Relaxed structures from a DFT study of one added water molecule (whole or as two hydroxyls) in amorphous Ga2O3

They can include metastable forms and reference structures, such as a clean host or a free molecule. Learned potentials proposed many of the starting structures, and made any amorphous part.

A periodic cell (Ga72H2O109), relaxed in r2SCAN:
183
Lattice="12.8654 0 0 0 12.8654 0 0 0 12.8654" pbc="T T T"
Ga 10.729 6.215 0.177
O 4.992 11.214 0.207
O 12.864 12.108 0.187
Ga 5.844 4.217 0.324
O 6.46 7.08 0.276
O 12.073 9.395 0.451
Ga 6.824 11.204 0.462
O 3.353 0.964 0.55
O 1.775 6.288 0.605
Ga 6.975 1.338 0.772
Ga 7.948 6.263 0.821
Ga 11.162 11.253 0.798
Ga 2.192 8.034 1.015
Ga 1.915 2.077 1.091
O 2.594 3.862 1.121
Ga 5.328 8.159 1.194
O 9.678 9.963 1.166
O 8.347 2.366 1.396
O 12.771 4.154 1.443
Ga 4.309 12.46 1.383
Ga 11.407 1.443 1.736
O 10.466 12.745 1.811
O 5.824 0.575 2.017
O 11.005 6.276 1.968
O 3.725 7.765 1.985
O 0.374 1.481 2.065
O 5.461 4.06 2.146
Ga 1.447 5.2 2.079
O 6.136 9.416 2.237
O 7.574 11.466 2.18
Ga 12.223 9.076 2.298
O 8.312 5.455 2.397
O 1.112 8.44 2.533
Ga 8.415 9.842 2.551
O 10.659 2.856 2.676
O 12.14 10.875 2.705
Ga 11.549 4.626 2.805
O 8.451 8.001 2.812
Ga 3.792 3.741 2.939
O 3.772 11.518 2.861
O 2.666 2.246 3.057
O 5.872 6.675 3.104
Ga 6.785 4.904 3.267
O 3 5.406 3.276
Ga 10.017 6.942 3.448
Ga 8.996 2.493 3.524
Ga 9.845 12.32 3.515
Ga 6.763 12.725 3.504
O 0.306 5.393 3.571
Ga 4.117 6.923 3.667
O 11.231 8.388 3.702
O 8.479 0.671 3.781
Ga 1.049 1.744 3.769
Ga 5.306 9.886 3.814
O 7.361 3.24 3.939
O 9.357 10.61 4.004
Ga 1.969 8.912 4.108
O 10.477 5.233 4.214
Ga 7.308 7.409 4.194
O 3.831 8.862 4.32
Ga 2.728 11.93 4.255
O 1.187 0.049 4.372
Ga 12.68 11.542 4.352
O 11.306 0.099 4.48
O 6.065 11.355 4.617
O 1.515 10.552 4.695
O 4.533 3.655 4.758
O 5.787 0.882 4.86
O 12.796 2.574 4.947
O 7.161 5.726 5.013
O 6.455 8.796 4.998
Ga 6.063 2.616 5.105
Ga 10.317 9.414 5.096
Ga 0.655 6.12 5.224
O 9.268 7.671 5.163
O 9.93 2.746 5.294
O 1.714 7.604 5.362
O 4.148 6.533 5.548
Ga 11.31 1.563 5.631
O 11.821 10.459 5.67
Ga 10.624 4.521 5.89
Ga 3.631 4.81 5.911
O 3.578 12.141 5.885
O 1.747 4.697 5.959
Ga 5.443 12.356 6.134
O 12.043 6.27 6.301
Ga 0.662 3.335 6.524
Ga 7.563 4.91 6.58
O 6.777 3.224 6.67
Ga 3.255 7.773 6.656
Ga 6.459 8.918 6.799
O 9.478 9.622 6.823
O 9.317 5.334 6.903
H 9.253 10.633 6.886
Ga 9.233 7.224 6.956
O 11.797 3.671 7.1
O 1.464 1.841 7.192
Ga 2.482 11.356 7.167
O 8.82 11.988 7.189
O 11.552 0.782 7.33
O 2.957 9.551 7.253
H 8.215 2.027 7.418
Ga 12.408 10.424 7.426
O 5.979 10.557 7.457
O 6.246 0.181 7.625
O 7.544 7.652 7.555
O 4.146 4.631 7.654
O 0.782 11.81 7.656
O 5.005 8.125 7.786
O 0.253 8.731 7.76
Ga 9.889 0.299 8.038
O 8.951 1.942 8.049
Ga 12.169 7.077 7.992
O 2.388 6.936 8.124
O 4.608 2.1 8.248
Ga 5.69 3.668 8.224
O 6.777 5.227 8.216
Ga 2.853 2.366 8.33
O 10.406 7.672 8.305
Ga 7.393 11.651 8.328
Ga 0.251 0.865 8.57
O 3.612 11.715 8.593
Ga 4.362 9.891 8.684
O 11.103 10.668 8.723
Ga 6.131 6.859 8.758
Ga 9.802 9.344 8.924
O 2.094 3.893 9.035
Ga 11.562 3.926 8.99
Ga 1.675 8.461 9.034
O 12.406 5.6 9.112
Ga 3.119 5.516 9.159
Ga 5.942 1.027 9.303
O 8.114 10.059 9.281
O 12.651 2.507 9.511
O 6.724 2.763 9.538
O 2.062 1.169 9.593
Ga 8.587 2.87 9.686
O 9.916 4.063 9.68
O 10.049 0.048 9.819
O 4.77 6.101 9.86
O 3.036 9.242 9.925
O 7.347 12.724 9.893
Ga 3.134 12.607 10.102
O 0.361 7.84 10.158
O 12.678 12.84 10.236
O 5.286 10.288 10.31
O 6.706 7.65 10.374
Ga 11.323 11.539 10.394
Ga 6.891 9.471 10.549
Ga 1.379 2.959 10.58
O 4.644 0.681 10.658
O 2.259 5.918 10.834
Ga 0.378 6.057 10.763
O 10.26 9.038 10.88
O 12.735 10.309 10.905
Ga 8.773 0.116 11.203
O 8.744 2.068 11.383
O 3.148 3.273 11.403
O 0.297 4.298 11.441
Ga 12.062 8.656 11.447
Ga 5.331 6.883 11.507
O 2.651 11.55 11.486
Ga 3.786 9.953 11.618
Ga 12.614 0.697 11.919
Ga 4.18 1.875 11.966
O 12.05 6.843 12.03
O 10.299 11.761 11.983
O 1.051 1.947 12.241
O 7.559 9.836 12.245
Ga 1.057 10.834 12.2
O 4.529 8.386 12.319
Ga 2.833 4.97 12.351
O 4.635 5.382 12.491
Ga 9.272 9.108 12.451
O 7.548 12.775 12.629
O 5.783 2.442 12.674
Ga 12.1 3.562 12.696
O 10.412 4.402 12.737
O 7.575 4.653 12.679
O 11.356 1.84 12.765
Ga 8.909 3.314 12.765
O 9.234 7.254 12.814
O 2.171 9.493 12.808

A periodic cell (Ga72H2O109), relaxed in HSE06:
183
Lattice="12.8654 0 0 0 12.8654 0 0 0 12.8654" pbc="T T T"
Ga 10.708 6.217 0.184
O 5.007 11.225 0.216
O 0.008 12.113 0.184
Ga 5.832 4.205 0.328
O 6.437 7.082 0.277
O 12.082 9.411 0.463
Ga 6.831 11.205 0.461
O 3.358 0.967 0.554
O 1.768 6.292 0.608
Ga 6.977 1.333 0.767
Ga 7.924 6.261 0.804
Ga 11.168 11.261 0.784
Ga 2.184 8.038 1.018
Ga 1.917 2.08 1.084
O 2.577 3.867 1.122
Ga 5.308 8.177 1.177
O 9.685 9.967 1.154
O 8.343 2.366 1.378
O 12.752 4.164 1.439
Ga 4.315 12.462 1.386
Ga 11.411 1.454 1.731
O 10.494 12.746 1.822
O 5.842 0.561 2.015
O 10.977 6.268 1.973
O 3.72 7.748 1.969
O 0.374 1.501 2.061
O 5.451 4.055 2.149
Ga 1.437 5.199 2.073
O 6.12 9.398 2.243
O 7.572 11.44 2.184
Ga 12.236 9.098 2.305
O 8.284 5.47 2.38
O 1.12 8.458 2.539
Ga 8.453 9.845 2.555
O 10.653 2.855 2.677
O 12.15 10.885 2.722
Ga 11.539 4.633 2.803
O 8.459 8.013 2.84
Ga 3.784 3.746 2.946
O 3.758 11.538 2.856
O 2.661 2.256 3.056
O 5.858 6.659 3.112
Ga 6.782 4.902 3.26
O 2.991 5.405 3.271
Ga 9.001 2.485 3.533
Ga 10.028 6.955 3.466
Ga 9.87 12.321 3.52
Ga 6.775 12.713 3.5
O 0.303 5.394 3.565
Ga 4.106 6.921 3.658
O 11.236 8.4 3.689
O 8.492 0.662 3.764
Ga 1.051 1.738 3.762
Ga 5.314 9.873 3.819
O 7.369 3.242 3.932
O 9.381 10.615 4.005
Ga 1.974 8.917 4.118
O 10.479 5.235 4.218
Ga 7.283 7.409 4.17
O 3.832 8.851 4.292
Ga 2.728 11.935 4.254
O 1.186 0.046 4.358
Ga 12.689 11.533 4.369
O 11.311 0.082 4.512
O 6.047 11.359 4.614
O 1.528 10.555 4.701
O 4.53 3.656 4.759
O 5.813 0.888 4.853
O 12.806 2.556 4.954
O 7.178 5.734 5.001
O 6.458 8.792 5.004
Ga 6.066 2.625 5.092
Ga 10.328 9.415 5.105
Ga 0.664 6.117 5.214
O 9.31 7.683 5.178
O 9.945 2.737 5.291
O 1.711 7.607 5.365
O 4.127 6.533 5.543
Ga 11.322 1.556 5.638
O 11.843 10.433 5.684
Ga 10.613 4.511 5.887
Ga 3.631 4.811 5.914
O 3.573 12.157 5.882
O 1.748 4.692 5.953
Ga 5.433 12.38 6.116
O 12.057 6.272 6.292
Ga 0.662 3.336 6.519
Ga 7.553 4.927 6.575
O 6.774 3.239 6.654
Ga 3.251 7.766 6.667
Ga 6.458 8.901 6.804
O 9.487 9.633 6.83
O 9.31 5.336 6.891
H 9.252 10.63 6.893
Ga 9.233 7.223 6.957
O 11.805 3.694 7.097
O 1.459 1.853 7.205
O 2.994 9.554 7.222
Ga 2.489 11.346 7.16
O 8.815 11.99 7.203
O 11.549 0.793 7.343
H 8.218 2.024 7.415
Ga 12.42 10.411 7.443
O 5.99 10.529 7.48
O 6.228 0.159 7.623
O 7.547 7.642 7.553
O 0.79 11.794 7.647
O 4.142 4.626 7.653
O 5.01 8.106 7.785
O 0.255 8.715 7.809
Ga 9.885 0.3 8.041
O 8.949 1.94 8.045
Ga 12.16 7.07 7.968
O 2.394 6.932 8.138
O 4.606 2.1 8.238
Ga 5.689 3.663 8.208
O 6.762 5.229 8.205
Ga 2.852 2.356 8.341
O 10.409 7.678 8.297
Ga 7.388 11.641 8.33
Ga 0.248 0.884 8.579
O 3.609 11.705 8.588
Ga 4.374 9.891 8.666
O 11.112 10.66 8.733
Ga 6.125 6.854 8.765
Ga 9.805 9.346 8.928
Ga 11.574 3.946 8.99
O 2.113 3.884 9.051
O 12.407 5.628 9.122
Ga 1.675 8.43 9.069
Ga 3.122 5.507 9.169
Ga 5.94 1.028 9.29
O 8.119 10.053 9.292
O 12.662 2.528 9.504
O 6.728 2.761 9.514
O 2.059 1.158 9.591
Ga 8.589 2.876 9.673
O 9.92 4.062 9.657
O 10.034 0.031 9.817
O 4.766 6.096 9.867
O 3.041 9.247 9.899
O 7.338 12.726 9.886
Ga 3.137 12.6 10.092
O 0.406 7.854 10.243
O 12.657 12.862 10.234
O 5.282 10.272 10.306
O 6.698 7.645 10.376
Ga 11.324 11.544 10.397
Ga 6.888 9.464 10.549
O 4.634 0.693 10.641
Ga 1.378 2.97 10.589
O 2.251 5.892 10.84
Ga 0.371 6.064 10.787
O 10.265 9.038 10.892
O 12.727 10.322 10.92
Ga 8.765 0.124 11.193
O 8.745 2.078 11.367
O 3.142 3.266 11.422
O 0.272 4.297 11.435
Ga 5.326 6.878 11.509
Ga 12.063 8.666 11.47
O 2.656 11.538 11.472
Ga 3.773 9.936 11.588
Ga 12.619 0.701 11.923
Ga 4.177 1.868 11.965
O 12.024 6.845 12.039
O 10.311 11.777 11.984
O 1.057 1.945 12.236
O 7.559 9.837 12.242
Ga 1.062 10.836 12.201
O 4.522 8.387 12.305
Ga 2.835 4.968 12.359
Ga 9.265 9.106 12.448
O 4.634 5.371 12.488
O 7.561 12.774 12.63
O 5.777 2.433 12.679
Ga 12.081 3.576 12.696
O 10.393 4.405 12.734
O 7.555 4.65 12.675
O 11.368 1.848 12.766
Ga 8.893 3.319 12.755
O 9.217 7.256 12.82
O 2.168 9.488 12.801

A periodic cell (Ga72H2O109), relaxed in r2SCAN:
183
Lattice="12.8654 0 0 0 12.8654 0 0 0 12.8654" pbc="T T T"
Ga 8.858 3.331 0.025
O 7.632 4.748 0.064
O 9.241 7.442 0.059
O 12.735 12.031 0.065
O 4.94 11.191 0.157
O 6.438 7.093 0.297
Ga 5.882 4.272 0.4
O 3.365 0.947 0.525
O 12.143 9.341 0.464
Ga 6.768 11.172 0.459
O 1.789 6.237 0.606
Ga 6.963 1.323 0.757
Ga 1.903 2.032 1.032
Ga 7.961 6.507 1.023
Ga 2.188 7.981 1.014
Ga 11.312 11.199 1.029
O 2.59 3.811 1.1
O 9.751 10.108 1.107
Ga 5.271 8.142 1.204
Ga 4.28 12.427 1.362
O 8.312 2.326 1.491
O 12.811 4.058 1.485
Ga 11.405 1.431 1.742
O 10.871 6.177 1.81
O 10.498 12.712 1.846
O 5.799 0.535 1.99
O 0.384 1.379 2.017
O 3.689 7.719 2.015
Ga 1.462 5.168 2.094
O 5.461 4.064 2.204
O 5.995 9.497 2.156
O 7.572 11.454 2.163
Ga 12.238 8.924 2.293
Ga 8.481 9.885 2.496
O 8.312 5.6 2.59
O 8.334 8.072 2.627
O 1.118 8.356 2.554
O 10.65 2.833 2.673
Ga 11.543 4.647 2.742
O 12.21 10.768 2.702
O 3.718 11.504 2.834
O 2.666 2.194 3.032
Ga 3.789 3.686 2.963
O 5.857 6.698 3.084
O 3 5.352 3.273
Ga 9.908 6.819 3.337
Ga 6.748 4.915 3.352
Ga 8.972 2.471 3.509
O 0.285 5.461 3.547
Ga 6.732 12.712 3.482
O 11.159 8.293 3.642
Ga 9.814 12.33 3.56
Ga 1.046 1.703 3.716
Ga 4.104 6.885 3.68
O 8.444 0.65 3.799
Ga 5.279 9.863 3.795
O 7.372 3.254 3.963
O 9.397 10.584 3.981
Ga 1.964 8.878 4.12
O 10.542 5.203 4.204
Ga 7.319 7.404 4.177
O 3.813 8.84 4.343
Ga 12.689 11.537 4.338
Ga 2.712 11.899 4.252
O 1.176 0.024 4.366
O 11.31 0.091 4.461
O 6.021 11.352 4.591
O 1.501 10.523 4.69
O 5.755 0.891 4.824
O 4.503 3.602 4.78
O 12.799 2.53 4.894
O 9.105 7.552 4.974
O 6.432 8.797 4.961
Ga 10.348 9.356 5.039
Ga 6.079 2.613 5.123
O 6.978 5.736 5.081
Ga 0.589 6.124 5.249
O 9.908 2.715 5.307
O 1.662 7.604 5.397
O 4.096 6.502 5.549
Ga 11.302 1.554 5.62
O 11.804 10.483 5.623
Ga 10.589 4.49 5.874
O 1.73 4.695 5.943
Ga 3.629 4.772 5.934
O 3.548 12.113 5.886
Ga 5.406 12.369 6.076
Ga 0.695 3.285 6.444
O 12.012 6.303 6.384
Ga 7.538 4.962 6.625
O 6.767 3.263 6.658
Ga 3.206 7.728 6.668
O 9.313 5.384 6.848
Ga 6.381 8.826 6.764
O 9.817 9.133 6.799
Ga 9.279 7.292 6.886
O 11.821 3.608 7.022
O 8.8 11.932 7.128
O 1.491 1.814 7.163
Ga 2.486 11.323 7.189
O 11.557 0.726 7.303
O 2.896 9.506 7.291
Ga 12.379 10.434 7.365
O 7.517 7.583 7.489
O 5.949 10.452 7.481
O 6.209 0.099 7.582
O 4.153 4.573 7.675
O 0.773 11.793 7.657
O 4.952 8.05 7.781
O 0.143 8.775 7.824
Ga 10.08 12.736 8.034
O 2.338 6.9 8.136
Ga 12.105 7.05 8.124
Ga 5.756 3.585 8.229
Ga 7.383 11.566 8.23
O 4.619 2.068 8.319
Ga 2.857 2.336 8.329
O 6.79 5.173 8.308
Ga 0.269 0.78 8.544
O 10.319 7.509 8.588
O 10.973 10.893 8.647
O 3.615 11.669 8.613
Ga 9.789 9.327 8.719
Ga 4.347 9.83 8.701
Ga 6.124 6.818 8.771
Ga 11.627 3.788 8.901
Ga 1.639 8.449 9.027
O 2.086 3.843 9.054
O 12.359 5.473 9.143
Ga 3.113 5.479 9.161
O 8.147 9.983 9.222
Ga 5.943 0.904 9.269
O 6.904 2.532 9.376
O 9.88 3.819 9.358
O 9.581 0.844 9.493
O 12.675 2.406 9.506
O 2.036 1.078 9.559
Ga 8.725 2.509 9.736
O 4.745 6.095 9.874
O 2.991 9.215 9.948
O 7.246 12.496 9.895
H 9.888 6.649 10.105
O 0.278 7.71 10.06
Ga 3.157 12.576 10.122
O 12.417 12.771 10.152
H 9.77 5.109 10.291
O 5.27 10.212 10.323
O 6.695 7.639 10.371
Ga 6.916 9.462 10.519
Ga 11.376 11.218 10.489
Ga 1.389 2.882 10.591
O 4.658 0.658 10.672
O 2.242 5.865 10.839
Ga 0.369 5.952 10.772
O 9.752 5.97 10.799
O 10.417 9.199 10.898
O 0.01 10.177 10.861
Ga 8.655 0.093 11.134
O 3.141 3.224 11.406
O 0.301 4.204 11.464
Ga 5.33 6.871 11.515
Ga 12.142 8.551 11.496
O 2.641 11.532 11.503
O 8.625 2.072 11.555
Ga 3.8 9.931 11.642
O 10.113 11.878 11.634
Ga 12.484 0.672 11.818
Ga 4.227 1.875 11.974
O 12.147 6.784 12.118
O 1.04 1.796 12.177
O 7.579 9.864 12.213
Ga 1.085 10.796 12.225
O 4.456 8.325 12.332
Ga 2.847 4.929 12.355
Ga 9.324 9.233 12.411
O 4.647 5.355 12.49
O 7.464 12.752 12.61
O 5.801 2.495 12.698
Ga 12.096 3.527 12.737
O 10.412 4.303 12.739
Ga 10.56 6.166 12.748
O 11.342 1.807 12.771
O 2.178 9.479 12.861

A periodic cell (Ga72H2O109), relaxed in HSE06:
183
Lattice="12.8654 0 0 0 12.8654 0 0 0 12.8654" pbc="T T T"
Ga 8.84 3.341 0.017
O 7.622 4.756 0.097
O 9.23 7.445 0.065
O 12.74 12.029 0.064
O 4.95 11.199 0.154
O 6.421 7.095 0.313
Ga 5.875 4.275 0.416
Ga 6.775 11.182 0.443
O 3.369 0.958 0.519
O 12.162 9.335 0.492
O 1.785 6.246 0.611
Ga 6.962 1.323 0.743
Ga 1.903 2.038 1.018
Ga 7.948 6.535 1.043
Ga 2.186 7.988 1.023
O 2.572 3.818 1.101
O 9.773 10.12 1.099
Ga 11.347 11.188 1.055
Ga 5.256 8.158 1.202
Ga 4.279 12.431 1.352
O 8.309 2.323 1.477
O 12.797 4.067 1.476
Ga 11.412 1.437 1.731
O 10.848 6.165 1.817
O 10.535 12.706 1.863
O 5.812 0.52 1.973
O 0.387 1.399 2.009
O 3.686 7.704 2.011
Ga 1.458 5.17 2.089
O 5.453 4.069 2.217
O 5.968 9.499 2.164
O 7.57 11.434 2.15
Ga 12.252 8.916 2.313
Ga 8.512 9.892 2.486
O 8.297 5.634 2.612
O 8.325 8.091 2.626
O 1.129 8.362 2.572
O 10.646 2.824 2.67
Ga 11.543 4.647 2.739
O 12.221 10.755 2.725
O 3.685 11.538 2.815
O 2.66 2.208 3.033
Ga 3.782 3.691 2.976
O 5.853 6.699 3.098
O 2.995 5.352 3.271
Ga 9.904 6.803 3.348
Ga 6.743 4.924 3.359
Ga 8.967 2.457 3.487
O 0.287 5.459 3.543
Ga 6.737 12.699 3.462
O 11.15 8.288 3.638
Ga 9.83 12.329 3.563
Ga 1.048 1.698 3.708
Ga 4.101 6.883 3.679
O 8.449 0.637 3.774
Ga 5.3 9.84 3.815
O 7.384 3.263 3.954
O 9.416 10.585 3.975
Ga 1.977 8.882 4.136
O 10.551 5.188 4.208
Ga 7.319 7.405 4.172
Ga 2.709 11.908 4.246
O 1.169 0.02 4.349
O 3.82 8.831 4.329
Ga 12.698 11.523 4.358
O 11.31 0.059 4.492
O 5.998 11.363 4.582
O 1.516 10.527 4.698
O 5.777 0.908 4.8
O 4.498 3.603 4.787
O 12.802 2.508 4.899
O 9.101 7.534 4.964
O 6.446 8.795 4.978
Ga 10.361 9.355 5.033
Ga 6.085 2.629 5.107
O 6.966 5.739 5.085
Ga 0.595 6.125 5.244
O 9.911 2.682 5.3
O 1.665 7.606 5.404
O 4.076 6.5 5.549
Ga 11.311 1.534 5.621
O 11.829 10.451 5.637
Ga 10.554 4.444 5.861
O 1.725 4.689 5.94
Ga 3.623 4.773 5.94
O 3.542 12.136 5.879
Ga 5.392 12.414 6.043
Ga 0.686 3.284 6.439
O 12.025 6.331 6.371
O 6.761 3.276 6.644
Ga 7.522 4.979 6.631
Ga 3.205 7.722 6.684
O 9.305 5.373 6.831
Ga 6.386 8.799 6.78
O 9.796 9.125 6.774
Ga 9.28 7.28 6.874
O 11.821 3.631 7.016
O 1.484 1.825 7.171
Ga 2.504 11.317 7.186
O 8.804 11.921 7.153
O 11.556 0.726 7.309
O 2.943 9.512 7.268
Ga 12.405 10.421 7.38
O 7.526 7.558 7.491
O 5.969 10.408 7.523
O 6.191 0.071 7.568
O 0.788 11.783 7.648
O 4.148 4.57 7.677
O 4.96 8.021 7.786
O 0.158 8.765 7.869
Ga 10.081 12.742 8.042
Ga 12.104 7.052 8.097
Ga 5.749 3.578 8.212
O 2.347 6.9 8.156
Ga 7.375 11.552 8.23
O 4.614 2.062 8.295
Ga 2.852 2.326 8.335
O 6.774 5.167 8.309
Ga 0.268 0.787 8.549
O 10.327 7.526 8.567
O 10.984 10.878 8.642
O 3.62 11.663 8.614
Ga 9.783 9.337 8.678
Ga 4.364 9.83 8.695
Ga 6.114 6.805 8.786
Ga 11.634 3.81 8.897
O 2.104 3.833 9.067
O 12.366 5.501 9.141
Ga 1.647 8.424 9.07
Ga 5.942 0.904 9.247
Ga 3.115 5.47 9.175
O 8.16 9.976 9.234
O 6.903 2.529 9.349
O 9.89 3.827 9.359
O 9.559 0.863 9.475
O 12.683 2.421 9.488
O 2.033 1.068 9.554
Ga 8.721 2.527 9.725
O 4.739 6.087 9.891
O 3.003 9.225 9.937
O 7.238 12.503 9.877
H 9.878 6.656 10.099
O 0.315 7.725 10.133
Ga 3.162 12.575 10.116
O 12.401 12.779 10.147
H 9.758 5.122 10.279
O 5.278 10.197 10.326
O 6.686 7.632 10.377
Ga 6.924 9.45 10.52
Ga 11.369 11.209 10.491
Ga 1.381 2.891 10.595
O 4.651 0.678 10.652
O 2.231 5.841 10.847
Ga 0.36 5.958 10.788
O 9.733 5.98 10.786
O 10.437 9.208 10.927
O 0.006 10.19 10.882
Ga 8.648 0.105 11.113
O 3.128 3.222 11.425
O 0.268 4.199 11.448
O 8.613 2.092 11.541
Ga 5.327 6.87 11.527
Ga 12.148 8.557 11.526
O 2.653 11.527 11.495
Ga 3.807 9.929 11.632
O 10.1 11.897 11.598
Ga 12.48 0.668 11.816
Ga 4.228 1.88 11.968
O 12.121 6.78 12.124
O 1.035 1.792 12.167
O 7.587 9.864 12.211
Ga 1.099 10.802 12.222
O 4.455 8.328 12.33
Ga 2.849 4.931 12.364
Ga 9.329 9.237 12.414
O 4.646 5.351 12.496
O 7.466 12.76 12.596
O 5.796 2.502 12.706
Ga 12.078 3.537 12.734
O 10.395 4.308 12.735
O 11.348 1.811 12.768
Ga 10.541 6.167 12.755
O 2.181 9.481 12.863
